Relaxed point defects in Y4Ba8Cu12O25 (Cmmm)

Each is one defect in a periodic cell, named by the atoms that it adds and removes. Nearby atoms may have rearranged, and its site needn't be the most stable one. Unless it was free, the lattice is the bulk crystal's, which may come from another functional.

One interstitial O atom (Ba16Cu24O51Y8, net moment 0.2 μB), relaxed in r2SCAN with the lattice free:
99
Lattice="7.668 11.8219 0 0 -23.6437 0 0 23.6437 -7.7397" pbc="T T T"
O 1.918 7.321 -7.738
O 1.918 16.343 -7.738
O 5.751 16.295 -7.739
Cu 3.836 19.374 -7.735
Cu 3.836 27.934 -7.735
O 5.751 31.012 -7.739
O 3.867 21.863 -7.589
O 3.867 25.444 -7.589
O 0.001 -4.442 -5.805
Ba 1.85 -2.222 -5.805
Ba 1.85 2.242 -5.805
O 0.001 4.462 -5.805
O 3.848 4.51 -5.805
Y 1.922 5.884 -5.805
Y 5.75 5.961 -5.805
O 0.004 7.334 -5.805
O 3.825 7.369 -5.805
Ba 1.925 9.5 -5.804
Ba 5.8 9.617 -5.805
O 7.623 11.832 -5.804
Ba 5.8 14.047 -5.804
Ba 1.925 14.164 -5.804
O 0.004 16.33 -5.804
O 3.825 16.295 -5.804
Y 5.75 17.702 -5.804
Y 1.922 17.78 -5.804
O 3.848 19.154 -5.804
Ba 5.783 21.307 -5.804
Ba 5.783 26 -5.804
O 3.867 -1.781 -4.02
O 3.867 1.801 -4.02
Cu 0.019 -11.812 -3.86
O 0.013 -10.032 -3.851
Cu 0.003 -7.468 -3.865
O 1.918 -7.301 -3.871
O 1.92 -4.44 -3.87
Cu 3.836 -4.27 -3.874
Cu 0.001 -4.235 -3.866
Cu 0.001 4.255 -3.866
Cu 3.836 4.29 -3.874
O 1.92 4.46 -3.87
O 5.755 4.507 -3.868
O 1.918 7.321 -3.871
O 5.751 7.368 -3.87
Cu 0.003 7.488 -3.865
Cu 3.836 7.524 -3.867
O 7.663 9.967 -3.861
O 0.013 10.052 -3.851
O 3.798 10.055 -3.867
Cu 3.783 11.832 -3.863
Cu 7.651 11.832 -3.868
O 3.798 13.609 -3.867
O 7.663 13.697 -3.861
Cu 3.836 16.14 -3.867
O 5.751 16.295 -3.87
O 5.755 19.156 -3.868
Cu 3.888 0.01 -3.806
O 0.011 -16.313 -1.935
Ba 1.913 -14.153 -1.935
Ba 1.913 -9.471 -1.935
O 0.011 -7.311 -1.935
O 3.824 -7.307 -1.935
Y 5.752 -5.914 -1.935
Y 1.921 -5.839 -1.935
O 3.845 -4.424 -1.935
Ba 5.699 -2.243 -1.935
Ba 1.908 -2.133 -1.935
O 3.898 0.01 -1.935
Ba 1.908 2.153 -1.935
Ba 5.699 2.263 -1.935
O 3.845 4.444 -1.935
Y 1.921 5.859 -1.935
Y 5.752 5.934 -1.935
O 3.824 7.327 -1.935
O 7.662 7.375 -1.935
Ba 5.807 9.608 -1.935
O 7.642 11.832 -1.935
Ba 5.807 14.056 -1.935
O 7.662 16.288 -1.935
Cu 3.888 0.01 -0.063
Cu 0.001 -19.388 -0.004
O 1.92 -19.184 0
Cu 0.003 -16.155 -0.004
Cu 3.836 -16.12 -0.002
O 0.013 -13.592 -0.018
O 3.798 -13.589 -0.002
Cu 0.019 -11.812 -0.009
Cu 3.783 -11.812 -0.006
Cu 7.651 -11.812 -0.001
O 0.013 -10.032 -0.018
O 3.798 -10.035 -0.002
O 7.663 -9.947 -0.009
Cu 0.003 -7.468 -0.004
Cu 3.836 -7.504 -0.002
O 5.755 -4.487 -0.001
O 1.92 -4.44 0
Cu 0.001 -4.235 -0.004
O 5.755 4.507 -0.001
O 7.663 9.967 -0.009
